Relaxed structures: Si0.6875Ge0.1875Sn0.125/Si0.1875Ge0.6875Sn0.125 on Ge(001)

Each layer is strained to the substrate's lattice, and an alloy is one quasirandom cell.

A superlattice of the two layers (Ge43Si42Sn11), relaxed in r2SCAN:
96
Lattice="7.9903 0 0 0 7.9903 0 0 0 34.0169" pbc="T T T"
Si 7.875 3.969 0.535
Si 4.107 4.001 0.623
Ge 0.014 0.003 0.68
Si 3.984 7.971 0.756
Sn 1.949 3.988 2.027
Si 6.04 3.995 1.995
Si 5.996 7.973 2.035
Si 1.995 7.97 2.109
Si 6.117 1.986 3.299
Si 6.003 5.988 3.366
Si 1.851 1.885 3.472
Si 1.998 6.072 3.527
Si 4.048 5.932 4.737
Si 7.922 1.952 4.844
Sn 4.036 2.067 4.756
Ge 7.942 6.024 4.854
Si 7.888 3.963 6.14
Si 4.111 4.125 6.208
Si 7.923 0.02 6.289
Sn 4.041 7.881 6.369
Sn 1.988 4.012 7.616
Ge 6.018 4.017 7.666
Ge 1.855 7.98 7.757
Si 6.126 7.983 7.797
Si 6.016 1.983 9.073
Si 6.039 6.016 9.09
Ge 1.982 1.951 9.2
Ge 1.959 6.042 9.22
Si 4.066 1.968 10.461
Si 7.925 2.014 10.501
Si 4.066 6.019 10.46
Si 7.924 5.971 10.498
Si 4.127 3.99 11.745
Si 4.034 0 11.833
Si 7.859 4.013 11.782
Ge 7.954 7.963 11.865
Sn 1.997 4.008 13.192
Si 5.995 4.01 13.207
Si 2.038 7.963 13.172
Si 5.952 7.975 13.228
Si 6.073 1.988 14.493
Si 1.901 1.85 14.561
Si 5.943 6.003 14.581
Si 2.055 6.122 14.656
Si 7.968 1.879 15.894
Ge 7.976 6.101 15.906
Sn 4.002 2.005 15.996
Si 4.013 6.012 16.026
Ge 7.958 0.024 17.424
Sn 0.013 3.967 17.378
Ge 3.983 4.107 17.51
Ge 4.021 7.9 17.48
Ge 2.004 7.979 18.848
Ge 5.982 0 18.895
Ge 5.941 3.999 18.95
Ge 2.049 4.012 18.98
Ge 2.003 1.959 20.337
Ge 2.026 6.036 20.346
Ge 5.959 6.015 20.319
Ge 5.987 1.978 20.36
Si 0.007 1.887 21.716
Si 4.013 6.009 21.734
Ge 7.967 6.101 21.671
Ge 3.988 1.994 21.804
Si 7.975 7.973 23.124
Sn 0.014 4.01 23.164
Ge 3.996 4.064 23.188
Ge 4.016 7.937 23.152
Ge 1.972 7.862 24.492
Si 2.086 4.147 24.625
Ge 6.021 7.942 24.578
Ge 5.927 4.039 24.714
Sn 1.949 1.996 25.964
Ge 6.022 1.953 26.008
Si 2.022 6.017 26.036
Si 5.976 6.031 26.075
Ge 0.012 6.062 27.388
Ge 7.904 1.915 27.522
Ge 3.99 6.028 27.497
Sn 4.058 1.982 27.65
Sn 7.969 4.029 29.003
Ge 7.986 7.944 28.963
Ge 4.014 4.122 29.068
Ge 3.984 7.873 29.092
Ge 6.005 7.933 30.432
Ge 2.077 4.021 30.527
Ge 1.973 7.958 30.47
Ge 5.912 4.046 30.575
Ge 5.994 1.943 31.866
Ge 1.995 1.985 31.906
Ge 2.036 6 31.956
Ge 5.951 6.045 31.96
Ge 4.014 1.947 33.336
Si 7.97 1.987 33.261
Ge 7.98 5.985 33.288
Si 4.004 6.029 33.381
